Relaxed point defects in AgAlZn2TeS3 (Pmn21)

Each is one defect in a periodic cell, named by the atoms that it adds and removes. Nearby atoms may have rearranged, and its site needn't be the most stable one. Unless it was free, the lattice is the bulk crystal's, which may come from another functional.

One S vacancy (Ag6Al6S17Te6Zn12, charge +2), loosely relaxed in r2SCAN:
47
Lattice="0 6.9817 -6.4469 8.0416 0 -6.4469 -8.0416 -6.9817 -6.4469" pbc="T T T"
Te -0.056 -1.102 -16.843
Al -0.727 1.064 -15.733
S 0.001 -5.55 -13.82
S -2.133 -2.411 -13.705
S 2.096 -2.328 -13.674
S -0.045 1.495 -13.699
Te 3.989 1.079 -13.604
S 5.879 4.589 -13.615
Te -3.893 1.03 -13.47
Ag -0.087 -0.999 -13.091
Zn -1.879 -4.567 -12.877
Al -4.018 -1.532 -12.842
Zn 1.934 2.465 -12.833
Zn -1.86 2.553 -12.695
S 4.047 -1.556 -10.562
S -4.038 -1.543 -10.58
S -1.845 -4.507 -10.506
S 6.123 2.309 -10.479
S 1.935 2.38 -10.487
S 4.03 5.539 -10.484
S -1.818 2.451 -10.397
Te -0.03 -1.05 -10.346
Ag -3.949 -5.931 -9.815
Ag -3.471 0.714 -9.776
Ag 3.984 0.918 -9.845
Zn -5.952 -2.396 -9.575
Al 0.058 1.495 -9.598
Zn 5.873 4.442 -9.61
Zn 2.134 4.531 -9.569
Zn -2.149 -2.415 -9.515
Zn 2.18 -1.772 -9.327
S 0.019 1.498 -7.337
S -2.165 -2.346 -7.204
S 2.137 4.575 -7.214
Zn -6.016 -4.585 -7.09
S 2.129 -2.317 -7.13
Te 4.037 1.055 -7.093
Ag 0.012 5.942 -6.729
Ag -0.052 -0.932 -6.608
Al -4.047 -1.422 -6.381
Zn -1.899 2.409 -6.374
Al 4.042 -1.431 -6.294
Zn 1.914 2.416 -6.328
S 1.878 2.389 -3.957
Te 0.011 -1.106 -3.879
Al -0.032 1.404 -3.204
Zn -2.105 -2.393 -3.035

One S vacancy (Ag6Al6S17Te6Zn12, charge -2), loosely relaxed in r2SCAN:
47
Lattice="0 6.9817 -6.4469 8.0416 0 -6.4469 -8.0416 -6.9817 -6.4469" pbc="T T T"
Te 0.015 -1.245 -16.98
Al 0.057 1.21 -15.908
S 0.071 -5.515 -13.797
S -2.084 -2.404 -13.685
S 5.804 4.521 -13.646
Ag 0.069 0.555 -13.49
Te -3.748 1.076 -13.482
Te 3.75 1.066 -13.405
Zn -1.819 -4.538 -12.783
Al -3.926 -1.453 -12.823
Zn -1.348 2.607 -12.589
Zn 1.095 2.746 -12.533
S 4.019 -1.566 -10.616
Te 0.019 -0.983 -10.648
S 4.007 5.462 -10.551
S -1.762 -4.665 -10.456
S 1.844 -4.668 -10.501
S -3.994 -1.542 -10.547
S 6.154 2.309 -10.436
S -1.969 2.313 -10.253
S 1.884 2.383 -10.259
Ag 3.991 0.888 -9.878
Ag -3.928 -6 -9.797
Zn -2.015 -2.46 -9.67
Zn 2.039 -2.48 -9.712
Ag -4.146 0.929 -9.719
Zn -5.926 -2.502 -9.574
Zn 5.951 4.511 -9.576
Al -0.03 1.422 -9.521
Zn 2.139 4.541 -9.484
S -2.104 -2.367 -7.299
S 2.093 -2.395 -7.307
S -0.04 1.454 -7.253
S -5.889 -2.439 -7.248
S 2.202 4.595 -7.162
Te 4.07 1.026 -7.09
Ag -0.061 5.942 -6.81
Ag 0.007 -1.025 -6.596
Al -4.015 -1.481 -6.471
Zn -5.973 -4.61 -6.396
Al 3.945 -1.497 -6.381
Zn -2.059 2.299 -6.368
Zn 1.924 2.399 -6.352
S 1.917 2.28 -4.003
Te -0.035 -1.121 -3.825
Al 0.007 1.416 -3.157
Zn -2.208 -2.5 -3.085

One S vacancy (Ag6Al6S17Te6Zn12, charge +1, atomic moments summing to 0.5 μB), loosely relaxed in r2SCAN:
47
Lattice="0 6.9817 -6.4469 8.0416 0 -6.4469 -8.0416 -6.9817 -6.4469" pbc="T T T"
Te 0.034 -1.08 -16.862
Al -1.186 0.812 -15.544
S -0.021 -5.535 -13.828
S -2.125 -2.384 -13.738
S 2.088 -2.31 -13.686
S -0.025 1.54 -13.739
Te 3.995 1.09 -13.607
S 5.88 4.591 -13.632
Te -3.957 1.092 -13.416
Ag -0.101 -0.925 -13.101
Zn -1.884 -4.525 -12.852
Al -3.996 -1.498 -12.851
Zn 1.908 2.467 -12.848
Zn -1.816 2.523 -12.702
S -4.025 -1.557 -10.586
S 4.061 -1.564 -10.584
S -1.771 -4.505 -10.533
S 6.131 2.297 -10.483
S 1.944 2.379 -10.488
S 4.053 5.507 -10.501
S -1.816 2.443 -10.393
Te -0.023 -1.046 -10.343
Ag 3.994 0.905 -9.852
Ag -3.894 -5.948 -9.807
Ag -3.518 0.723 -9.795
Zn 5.989 4.481 -9.667
Zn -5.956 -2.441 -9.598
Al 0.068 1.49 -9.605
Zn 2.16 4.521 -9.57
Zn -2.143 -2.473 -9.543
Zn 2.195 -1.738 -9.331
S 0.028 1.503 -7.341
S -2.167 -2.357 -7.218
S 2.163 4.585 -7.223
S 2.138 -2.299 -7.138
Te 4.042 1.071 -7.105
Zn -6.086 -4.55 -6.881
Ag 0.013 5.951 -6.721
Ag -0.067 -0.937 -6.607
Al -4.046 -1.424 -6.408
Zn -1.891 2.41 -6.373
Al 4.048 -1.42 -6.303
Zn 1.923 2.43 -6.329
S 1.907 2.344 -3.972
Te 0.03 -1.103 -3.87
Al -0.014 1.416 -3.204
Zn -2.091 -2.397 -3.05

One S vacancy (Ag6Al6S17Te6Zn12, charge -1, atomic moments summing to 0.5 μB), relaxed in r2SCAN:
47
Lattice="0 6.9817 -6.4469 8.0416 0 -6.4469 -8.0416 -6.9817 -6.4469" pbc="T T T"
Te 0.007 -1.192 -16.838
Al 0.043 1.303 -15.963
S 0.062 -5.531 -13.771
S -2.099 -2.409 -13.652
S 5.822 4.529 -13.637
Ag 0.034 0.432 -13.489
Te -3.799 1.066 -13.495
Te 3.813 1.041 -13.446
Zn -1.834 -4.562 -12.777
Al -3.959 -1.469 -12.816
Zn -1.437 2.465 -12.714
Zn 1.293 2.539 -12.698
S 4.035 -1.536 -10.592
Te 0.012 -0.99 -10.645
S 1.865 -4.642 -10.459
S -4.001 -1.52 -10.54
S 4 5.462 -10.549
S -1.799 -4.644 -10.429
S 6.155 2.335 -10.425
S -1.912 2.358 -10.351
S 1.855 2.406 -10.357
Ag 3.965 0.946 -9.881
Ag -3.981 -6.009 -9.81
Ag -4.061 0.967 -9.757
Zn -2.026 -2.427 -9.663
Zn 2.051 -2.436 -9.699
Al -0.02 1.426 -9.555
Zn -5.895 -2.491 -9.539
Zn 2.115 4.549 -9.499
Zn 5.909 4.509 -9.543
S -2.058 -2.412 -7.282
S 2.072 -2.429 -7.296
S -0.044 1.449 -7.29
S -5.873 -2.426 -7.214
S 2.162 4.595 -7.162
Te 4.04 1.028 -7.091
Ag -0.064 5.933 -6.691
Ag 0.019 -1.014 -6.586
Zn -6.015 -4.596 -6.373
Al -3.974 -1.512 -6.438
Al 3.94 -1.511 -6.378
Zn -2.02 2.329 -6.352
Zn 1.898 2.403 -6.344
S 1.902 2.322 -3.989
Te -0.028 -1.101 -3.826
Zn -2.176 -2.472 -3.084
Al 0.004 1.429 -3.139

One S vacancy (Ag6Al6S17Te6Zn12, charge -3, atomic moments summing to 0.5 μB), relaxed in r2SCAN:
47
Lattice="0 6.9817 -6.4469 8.0416 0 -6.4469 -8.0416 -6.9817 -6.4469" pbc="T T T"
Te 0.002 -1.214 -16.897
Al 0.16 1.301 -15.883
S 0.052 -5.529 -13.801
S -2.108 -2.44 -13.684
S 5.859 4.509 -13.64
Te -3.776 1.04 -13.489
Ag 0.409 0.875 -13.449
Te 3.719 1.039 -13.418
Zn -1.824 -4.559 -12.764
Al -3.941 -1.487 -12.821
Zn -1.446 2.45 -12.602
Zn 0.833 3.201 -12.337
Te 0.01 -0.999 -10.666
S 1.912 -4.636 -10.57
S -3.984 -1.578 -10.555
S 4.036 -1.547 -10.629
S 4.012 5.444 -10.552
S -1.737 -4.688 -10.452
S 6.159 2.297 -10.468
S -2.006 2.29 -10.219
S 1.864 2.391 -10.25
Ag 3.976 0.911 -9.906
Ag -3.905 -6.006 -9.804
Zn -1.976 -2.482 -9.662
Zn 2.041 -2.452 -9.733
Ag -4.157 0.88 -9.723
Zn -5.929 -2.51 -9.584
Al -0.043 1.394 -9.559
Zn 5.948 4.481 -9.572
Zn 2.127 4.54 -9.467
S 2.187 -2.361 -7.355
S -5.907 -2.451 -7.265
S -2.166 -2.436 -7.309
S -0.055 1.378 -7.275
Te 4.084 1.032 -7.095
S 2.174 4.571 -7.142
Ag -0.053 5.941 -6.719
Ag -0.039 -1.141 -6.607
Al -4.025 -1.493 -6.49
Zn -5.983 -4.62 -6.436
Al 3.997 -1.494 -6.389
Zn -2.071 2.252 -6.41
Zn 1.898 2.352 -6.381
S 1.915 2.272 -4.019
Te -0.038 -1.119 -3.828
Al 0.002 1.405 -3.158
Zn -2.213 -2.511 -3.088

One Te vacancy (Ag6Al6S18Te5Zn12, charge +2), relaxed in r2SCAN:
47
Lattice="0 6.9817 -6.4469 8.0416 0 -6.4469 -8.0416 -6.9817 -6.4469" pbc="T T T"
Te -0.031 -1.062 -16.791
Al -0.025 1.43 -15.983
S -0.003 -5.528 -13.793
S -0.008 1.483 -13.714
S 5.895 4.598 -13.693
S -2.143 -2.4 -13.631
S 2.139 -2.402 -13.649
Ag 0 -1.033 -13.598
Te -3.995 1.063 -13.523
Te 4.04 1.068 -13.5
Zn -1.892 -4.578 -12.841
Al -4.018 -1.459 -12.814
Zn -1.906 2.444 -12.785
Zn 1.909 2.426 -12.804
S 4.01 -1.469 -10.555
S 4.05 5.511 -10.55
S -1.867 -4.641 -10.475
S 1.803 -4.613 -10.493
S -4.028 -1.439 -10.528
S -1.935 2.389 -10.43
S 1.925 2.37 -10.45
S 6.174 2.381 -10.444
Ag -4.05 -5.99 -9.838
Ag -4.146 1.03 -9.783
Ag 4.083 0.988 -9.82
Zn -5.967 -2.416 -9.577
Zn 5.908 4.526 -9.551
Zn 2.184 4.582 -9.562
Al -0.001 2.055 -9.471
Zn -2.607 -2.803 -9.428
Zn 2.584 -2.808 -9.419
S -0.003 1.484 -7.35
S -2.139 -2.376 -7.25
S 2.148 -2.388 -7.241
S 2.144 4.595 -7.215
Te 4.017 1.065 -7.097
Ag 0.013 -1.009 -6.697
Ag -0.002 5.968 -6.676
Zn -6.145 -4.587 -6.413
Al -4.034 -1.453 -6.386
Al 4.041 -1.434 -6.37
Zn 1.924 2.438 -6.327
Zn -1.892 2.46 -6.327
S 1.891 2.398 -3.989
Te 0.043 -1.062 -3.939
Al 0.01 1.459 -3.159
Zn -2.099 -2.346 -3.149

One Te vacancy (Ag6Al6S18Te5Zn12, charge -2), relaxed in r2SCAN:
47
Lattice="0 6.9817 -6.4469 8.0416 0 -6.4469 -8.0416 -6.9817 -6.4469" pbc="T T T"
Te 0.08 -1.198 -16.791
Al 0.02 1.305 -16.082
S 0.02 -5.481 -13.855
S 0.009 1.446 -13.827
S -2.084 -2.387 -13.682
S 5.844 4.639 -13.747
Te -3.97 1.049 -13.56
Te 4.021 1.069 -13.596
Zn -1.886 -4.55 -12.854
Zn -1.835 2.481 -12.851
Zn 1.869 2.451 -12.851
Al -3.937 -1.482 -12.807
S -3.742 -1.604 -10.566
S 3.732 -1.523 -10.599
Ag 0.02 -0.836 -10.583
S 4.067 5.536 -10.619
S -1.87 -4.802 -10.522
S 1.916 -4.787 -10.503
S 6.133 2.392 -10.522
S -1.932 2.536 -10.512
S 1.895 2.569 -10.508
Ag 3.887 0.956 -9.984
Ag -4.102 -5.975 -9.862
Ag -3.926 0.883 -9.926
Al -0.01 1.474 -9.851
Zn -1.367 -2.682 -9.559
Zn 1.346 -2.704 -9.555
Zn -5.709 -2.44 -9.591
Zn 5.934 4.537 -9.566
Zn 2.129 4.676 -9.604
S -0.014 1.568 -7.484
S -5.896 -2.393 -7.269
S 2.082 -2.359 -7.277
S -2.119 -2.348 -7.257
Te 4.008 1.085 -7.197
S 2.168 4.666 -7.236
Ag -0.014 -0.876 -6.704
Ag -0.048 6.01 -6.65
Al 3.968 -1.433 -6.451
Zn -1.895 2.45 -6.452
Zn 1.866 2.467 -6.459
Zn -6.102 -4.539 -6.403
Al -4.043 -1.479 -6.4
S 1.877 2.396 -4.091
Te -0.071 -1.02 -3.91
Zn -2.346 -2.325 -3.225
Al -0.017 1.495 -3.23

One Te vacancy (Ag6Al6S18Te5Zn12, charge +1, atomic moments summing to 0.4 μB), relaxed in r2SCAN:
47
Lattice="0 6.9817 -6.4469 8.0416 0 -6.4469 -8.0416 -6.9817 -6.4469" pbc="T T T"
Te -0.044 -1.054 -16.803
Al -0.024 1.44 -15.991
S -0.004 -5.524 -13.801
S 0.004 1.493 -13.733
S 5.89 4.58 -13.676
S -2.143 -2.396 -13.634
S 2.143 -2.397 -13.641
Ag 0.002 -1.02 -13.608
Te -4.006 1.042 -13.56
Te 4.054 1.056 -13.493
Zn -1.906 -4.586 -12.859
Al -4.029 -1.468 -12.818
Zn -1.911 2.407 -12.766
Zn 1.923 2.409 -12.75
S -1.864 -4.629 -10.487
S 1.805 -4.618 -10.504
S 4.068 -1.496 -10.543
S -4.028 -1.423 -10.531
S -1.953 2.3 -10.468
S 4.01 5.514 -10.545
S 1.927 2.324 -10.444
S 6.156 2.4 -10.431
Ag -4.055 -5.984 -9.87
Ag 4.055 0.974 -9.825
Ag -4.118 1.056 -9.78
Zn -5.964 -2.383 -9.572
Zn 2.115 4.528 -9.587
Zn 5.874 4.547 -9.561
Zn -2.622 -2.803 -9.431
Zn 2.647 -2.841 -9.417
Al -0.018 2.53 -9.304
S -2.151 -2.411 -7.254
S 0 1.411 -7.335
S 2.163 -2.421 -7.249
S 2.148 4.583 -7.219
Te 3.995 1.058 -7.084
Ag 0.023 -1.051 -6.718
Ag -0.001 5.95 -6.708
Zn -6.135 -4.595 -6.426
Al -4.02 -1.456 -6.367
Al 4.041 -1.451 -6.362
Zn -1.832 2.43 -6.324
Zn 1.852 2.423 -6.323
Te 0.04 -1.006 -3.971
S 1.893 2.435 -3.976
Al 0.005 1.482 -3.179
Zn -2.012 -2.448 -3.149

One Te vacancy (Ag6Al6S18Te5Zn12, charge -1, atomic moments summing to 0.5 μB), relaxed in r2SCAN:
47
Lattice="0 6.9817 -6.4469 8.0416 0 -6.4469 -8.0416 -6.9817 -6.4469" pbc="T T T"
Te 0.041 -1.11 -16.792
Al -0.004 1.397 -16.04
S 0.005 -5.503 -13.849
S -0.003 1.418 -13.792
S -2.095 -2.368 -13.669
S 2.11 -2.369 -13.691
S 5.873 4.603 -13.739
Te -4.005 1.049 -13.57
Te 4.031 1.061 -13.584
Zn -1.878 -4.529 -12.856
Zn -1.857 2.441 -12.859
Zn 1.862 2.43 -12.883
Al -3.974 -1.483 -12.849
S -3.894 -1.514 -10.573
S 3.888 -1.503 -10.601
S 4.042 5.503 -10.61
S -1.883 -4.708 -10.505
S 1.854 -4.655 -10.514
Ag -0.023 -1.013 -10.516
S -1.891 2.426 -10.508
S 6.165 2.403 -10.51
S 1.901 2.476 -10.53
Ag -4.07 -5.997 -9.884
Ag -4.027 1.007 -9.912
Ag 3.976 1.008 -9.948
Al 0.03 1.408 -9.778
Zn 1.931 -2.49 -9.658
Zn -1.92 -2.53 -9.644
Zn -5.839 -2.427 -9.574
Zn 2.116 4.602 -9.609
Zn 5.938 4.558 -9.558
S -0.002 1.512 -7.46
S -2.133 -2.377 -7.277
S 2.121 -2.372 -7.306
Te 4.031 1.074 -7.169
S 2.147 4.624 -7.249
Ag 0.001 -0.944 -6.742
Ag -0.031 5.988 -6.65
Zn -6.129 -4.534 -6.433
Al -4.046 -1.485 -6.442
Al 4.003 -1.445 -6.439
Zn -1.879 2.426 -6.428
Zn 1.881 2.435 -6.438
S 1.882 2.4 -4.073
Te -0.038 -1.046 -3.948
Zn -2.209 -2.409 -3.199
Al -0.003 1.474 -3.22

One Te vacancy (Ag6Al6S18Te5Zn12, charge -3, atomic moments summing to 0.5 μB), loosely relaxed in r2SCAN:
47
Lattice="0 6.9817 -6.4469 8.0416 0 -6.4469 -8.0416 -6.9817 -6.4469" pbc="T T T"
S 1.955 2.133 -16.948
Te 0.027 -1.169 -16.739
Al 0.03 1.366 -16.057
S 0.009 -5.49 -13.85
S 0.017 1.451 -13.805
S -2.135 -2.406 -13.661
S 2.149 -2.4 -13.66
S 5.872 4.643 -13.738
Te -3.97 1.033 -13.556
Te 4.031 1.062 -13.592
Zn -1.889 -4.56 -12.822
Al -3.995 -1.493 -12.797
Zn -1.83 2.488 -12.838
Zn 1.883 2.467 -12.847
S -3.918 -1.625 -10.568
S 3.867 -1.466 -10.595
Ag 0.006 -0.862 -10.564
S 4.071 5.535 -10.6
S -1.88 -4.826 -10.511
S 6.122 2.387 -10.509
S -1.913 2.556 -10.502
S 1.879 2.591 -10.505
Ag 3.834 1.004 -9.95
Ag -4.106 -5.966 -9.851
Ag -3.833 0.859 -9.917
Al -0.012 1.41 -9.877
Zn 1.577 -2.567 -9.782
Zn -1.556 -2.554 -9.718
Zn 2.125 4.682 -9.607
Zn -5.822 -2.45 -9.541
Zn 5.913 4.526 -9.54
S -0.015 1.546 -7.477
S -2.129 -2.373 -7.279
S 2.143 -2.383 -7.3
Te 4.005 1.074 -7.164
S 2.13 4.647 -7.243
Ag 0.019 -0.946 -6.827
Ag -0.043 6.011 -6.6
Zn -6.103 -4.556 -6.374
Al -3.999 -1.488 -6.392
Al 3.979 -1.458 -6.431
Zn -1.888 2.443 -6.45
Zn 1.85 2.443 -6.446
S 1.854 2.386 -4.074
Te -0.032 -0.999 -3.967
Zn -2.249 -2.302 -3.232
Al -0.033 1.485 -3.223

One Ag vacancy (Ag5Al6S18Te6Zn12, charge -1), relaxed in r2SCAN:
47
Lattice="0 6.9817 -6.4469 8.0416 0 -6.4469 -8.0416 -6.9817 -6.4469" pbc="T T T"
Te -0.006 -1.057 -16.76
Al -0.006 1.465 -16.036
S 0.006 -5.516 -13.803
S -0.006 1.486 -13.772
S -2.147 -2.393 -13.67
S 2.121 -2.391 -13.657
S 5.918 4.598 -13.685
Te 4.025 1.047 -13.523
Te -4.004 1.059 -13.537
Ag -0.016 -0.992 -13.038
Zn -1.883 -4.564 -12.805
Al -4.026 -1.466 -12.823
Zn -1.888 2.472 -12.781
Zn 1.908 2.457 -12.803
S 4.028 5.488 -10.559
S -4.018 -1.494 -10.55
S 4.01 -1.5 -10.541
S 6.169 2.382 -10.453
S -1.873 -4.583 -10.445
S 1.867 -4.584 -10.443
S -1.871 2.389 -10.427
S 1.863 2.393 -10.442
Te -0.008 -1.056 -10.291
Ag -4.044 -5.987 -9.864
Ag 3.99 0.997 -9.866
Ag -4.035 1.004 -9.839
Zn -5.924 -2.44 -9.565
Zn 5.909 4.535 -9.579
Zn 2.044 4.599 -9.62
Zn -2.123 -2.421 -9.506
Zn 2.112 -2.419 -9.508
Al -0.002 1.459 -9.549
S 0.002 1.435 -7.31
S -2.141 -2.375 -7.185
S 2.135 -2.374 -7.189
S 2.148 4.589 -7.244
Te 4.04 1.056 -7.098
Ag 0.01 5.968 -6.635
Zn -6.143 -4.561 -6.353
Al -4.015 -1.488 -6.368
Al 4.022 -1.489 -6.393
Zn -1.858 2.421 -6.376
Zn 1.869 2.409 -6.381
Te -0.003 -1.05 -4.116
S 1.87 2.392 -4.01
Zn -2.06 -2.38 -3.16
Al -0.004 1.392 -3.191

One Zn vacancy (Ag6Al6S18Te6Zn11, charge -2), relaxed in r2SCAN:
47
Lattice="0 6.9817 -6.4469 8.0416 0 -6.4469 -8.0416 -6.9817 -6.4469" pbc="T T T"
Te 0.021 -1.05 -16.786
Al 0.038 1.485 -16.011
S 0.04 -5.474 -13.803
S -2.118 -2.395 -13.661
S -0.022 1.454 -13.73
S 5.903 4.618 -13.688
Te 4.056 1.064 -13.558
Te -4.175 1.104 -13.426
Ag 0.124 -1.074 -13.078
Al -3.969 -1.386 -12.852
Zn -1.791 -4.58 -12.815
Zn -1.995 2.333 -12.841
Zn 1.899 2.412 -12.812
S -3.997 -1.513 -10.568
S 4.01 -1.48 -10.571
S 6.154 2.404 -10.46
S 4.036 5.51 -10.538
S -1.88 -4.634 -10.438
S 1.824 -4.578 -10.449
S -1.887 2.377 -10.439
S 1.875 2.389 -10.442
Te -0.001 -1.059 -10.295
Ag -4.168 1.004 -9.917
Ag 4.016 0.988 -9.841
Ag -4.04 -5.965 -9.702
Zn -2.132 -2.47 -9.579
Zn 2.121 -2.514 -9.577
Al -0.016 1.46 -9.602
Zn 2.122 4.556 -9.564
Zn 5.958 4.575 -9.557
Zn -5.896 -2.42 -9.505
S 0.008 1.508 -7.331
S -5.869 -2.445 -7.226
S -2.144 -2.411 -7.224
S 2.166 -2.386 -7.197
S 2.178 4.596 -7.223
Te 4.041 1.073 -7.075
Ag -0.019 -1.006 -6.669
Ag 0.019 6.072 -6.661
Al -4.063 -1.496 -6.423
Al 4.036 -1.442 -6.361
Zn -1.897 2.455 -6.356
Zn 1.922 2.447 -6.327
S 1.854 2.392 -4.003
Te 0.001 -1.056 -3.901
Zn -2.132 -2.428 -3.166
Al -0.028 1.47 -3.1

One Zn vacancy (Ag6Al6S18Te6Zn11, charge -1, atomic moments summing to 0.7 μB), relaxed in r2SCAN:
47
Lattice="0 6.9817 -6.4469 8.0416 0 -6.4469 -8.0416 -6.9817 -6.4469" pbc="T T T"
Te 0.032 -1.046 -16.806
Al 0.036 1.47 -16
S 0.044 -5.465 -13.782
S -2.099 -2.393 -13.669
Te 4.025 1.053 -13.662
S -0.017 1.426 -13.723
S 5.892 4.617 -13.668
Te -4.157 1.101 -13.389
Ag 0.158 -1.104 -13.083
Zn -1.803 -4.587 -12.799
Al -3.959 -1.445 -12.832
Zn -1.938 2.363 -12.794
Zn 1.895 2.411 -12.81
S -3.986 -1.514 -10.551
S 4.016 -1.463 -10.581
S 1.805 -4.535 -10.452
S 6.145 2.4 -10.487
S 4.042 5.539 -10.501
S -1.89 -4.634 -10.405
S -1.892 2.379 -10.413
S 1.881 2.387 -10.444
Te 0.011 -1.062 -10.301
Ag -4.236 1.016 -10.109
Ag 4.024 0.998 -9.86
Ag -4.081 -5.924 -9.759
Zn -2.106 -2.458 -9.553
Al -0.006 1.454 -9.594
Zn 2.131 4.549 -9.559
Zn 5.969 4.567 -9.57
Zn 2.14 -2.475 -9.543
Zn -5.903 -2.421 -9.506
S 0.005 1.491 -7.324
S -5.859 -2.487 -7.226
S -2.132 -2.412 -7.2
S 2.162 -2.379 -7.174
S 2.18 4.59 -7.213
Te 4.041 1.078 -7.076
Ag 0.014 6.066 -6.709
Ag -0.009 -1.009 -6.643
Al -4.066 -1.497 -6.43
Zn -1.915 2.438 -6.391
Al 4.032 -1.431 -6.336
Zn 1.913 2.435 -6.325
S 1.837 2.397 -3.989
Te -0.001 -1.056 -3.873
Zn -2.144 -2.416 -3.144
Al -0.05 1.47 -3.086

One Al vacancy (Ag6Al5S18Te6Zn12, charge -3), loosely relaxed in r2SCAN:
47
Lattice="0 6.9817 -6.4469 8.0416 0 -6.4469 -8.0416 -6.9817 -6.4469" pbc="T T T"
Te -0.005 -0.886 -16.623
S 0.002 -5.475 -13.788
S 0.007 1.5 -13.757
S -2.175 -2.383 -13.699
S 5.906 4.608 -13.671
Te -4.001 1.06 -13.574
Te 4.021 1.069 -13.53
Ag -0.012 -0.904 -13.084
Al -4.009 -1.432 -12.811
Zn -1.798 2.356 -12.782
Zn 1.789 2.383 -12.775
Zn -1.884 -4.482 -12.699
S 4.03 -1.465 -10.563
S -4.06 -1.449 -10.552
S 4.036 5.477 -10.557
S -1.858 -4.624 -10.475
S 1.852 -4.624 -10.485
S 6.164 2.365 -10.454
S -1.881 2.386 -10.397
S 1.878 2.396 -10.398
Te -0.012 -1.09 -10.28
Ag -3.911 -5.933 -9.896
Ag 4.003 0.992 -9.863
Ag -4.162 1.06 -9.874
Zn -2.198 -2.575 -9.651
Zn -6.064 -2.387 -9.654
Zn 2.125 -2.584 -9.637
Al -0.008 1.424 -9.604
Zn 2.139 4.558 -9.552
Zn 6.062 4.599 -9.641
S 0.001 1.472 -7.32
S -5.888 -2.376 -7.247
S -2.172 -2.423 -7.243
S 2.177 -2.417 -7.232
S 2.138 4.605 -7.207
Te 4.033 1.053 -7.112
Ag -0.009 -1.07 -6.677
Al -4.016 -1.472 -6.397
Al 4.012 -1.465 -6.373
Zn -1.905 2.423 -6.358
Zn 1.911 2.427 -6.351
Ag 0.002 6.011 -6.431
Zn -6.091 -4.505 -6.272
S 1.883 2.359 -4.009
Te 0.008 -1.059 -3.881
Zn -2.132 -2.428 -3.137
Al 0.004 1.47 -3.133

One Al vacancy (Ag6Al5S18Te6Zn12, charge -2, atomic moments summing to 0.7 μB), relaxed in r2SCAN:
47
Lattice="0 6.9817 -6.4469 8.0416 0 -6.4469 -8.0416 -6.9817 -6.4469" pbc="T T T"
Te -0.002 -0.925 -16.646
S 0.005 -5.459 -13.781
S 0 1.525 -13.811
S -2.172 -2.389 -13.67
S 2.158 -2.381 -13.664
S 5.918 4.62 -13.65
Te -4.002 1.054 -13.581
Te 4.025 1.061 -13.523
Ag -0.003 -0.864 -13.191
Al -4.015 -1.427 -12.801
Zn -1.809 2.349 -12.776
Zn 1.796 2.374 -12.779
Zn -1.88 -4.51 -12.692
S 4.031 -1.473 -10.55
S -1.883 -4.665 -10.455
S 1.823 -4.662 -10.468
S -4.023 -1.453 -10.537
S 4.012 5.49 -10.55
Te 0.004 -1.085 -10.351
S -1.883 2.383 -10.4
S 1.874 2.401 -10.403
S 6.164 2.401 -10.449
Ag -3.971 -5.932 -9.913
Ag 4.013 0.998 -9.87
Ag -4.167 1.061 -9.864
Zn -2.144 -2.582 -9.639
Zn 2.136 -2.607 -9.645
Zn -5.974 -2.388 -9.591
Al -0.009 1.423 -9.604
Zn 5.988 4.601 -9.591
Zn 2.114 4.562 -9.541
S 0 1.465 -7.322
S -2.15 -2.427 -7.244
S 2.171 -2.427 -7.247
S 2.121 4.617 -7.184
Te 4.03 1.055 -7.111
Ag 0.008 -1.068 -6.689
Ag 0.006 6.044 -6.498
Al -3.994 -1.475 -6.383
Al 4.002 -1.467 -6.374
Zn -1.902 2.425 -6.361
Zn 1.907 2.426 -6.355
Zn -6.083 -4.533 -6.257
S 1.861 2.404 -4.005
Te 0.002 -1.047 -3.884
Zn -2.124 -2.429 -3.129
Al -0.006 1.478 -3.13

One interstitial S atom (Ag6Al6S19Te6Zn12, charge -2), loosely relaxed in r2SCAN:
49
Lattice="0 6.9817 -6.4469 8.0416 0 -6.4469 -8.0416 -6.9817 -6.4469" pbc="T T T"
Te -0.364 -1.361 -16.684
Al 0.551 1.101 -16.274
S 0.184 1.406 -13.915
S -0.007 -5.418 -13.697
S 5.788 4.612 -13.655
S -2.351 -2.315 -13.587
Te -3.942 1.07 -13.622
Te 4.079 1.112 -13.508
Ag -0.116 -1.058 -13.194
Zn -1.769 2.362 -12.984
Zn 1.909 2.443 -12.813
Zn -1.906 -4.391 -12.621
Al -4.265 -1.352 -12.412
S -3.809 -2.82 -10.766
S 3.998 -1.365 -10.586
S -5.469 -0.235 -10.614
S -1.785 2.537 -10.567
S 1.991 -4.229 -10.504
S 3.829 5.523 -10.531
S -1.418 -4.826 -10.391
Te -0.11 -0.937 -10.382
S 6.024 2.348 -10.368
S 1.844 2.438 -10.432
Ag -3.864 -5.881 -9.942
Ag -3.799 1.359 -9.794
Zn -5.875 -2.362 -9.653
Ag 3.894 1.034 -9.736
Zn -1.912 -2.671 -9.557
Zn 2.032 -2.173 -9.569
Al -0.043 1.535 -9.58
Zn 1.988 4.59 -9.477
Zn 5.583 4.487 -9.42
S -5.869 -2.311 -7.283
S -0.037 1.546 -7.317
S -2.095 -2.38 -7.228
S 2.067 -2.321 -7.211
S 2.026 4.652 -7.147
Te 4.016 1.115 -6.996
Ag -0.045 -0.917 -6.569
Ag -0.097 6.08 -6.506
Zn -6.019 -4.474 -6.387
Al -3.997 -1.431 -6.423
Al 3.934 -1.413 -6.337
Zn -1.907 2.485 -6.254
Zn 1.863 2.496 -6.252
S 1.733 2.286 -3.94
Te -0.109 -1.023 -3.81
Zn -2.224 -2.368 -3.111
Al -0.122 1.479 -3.052
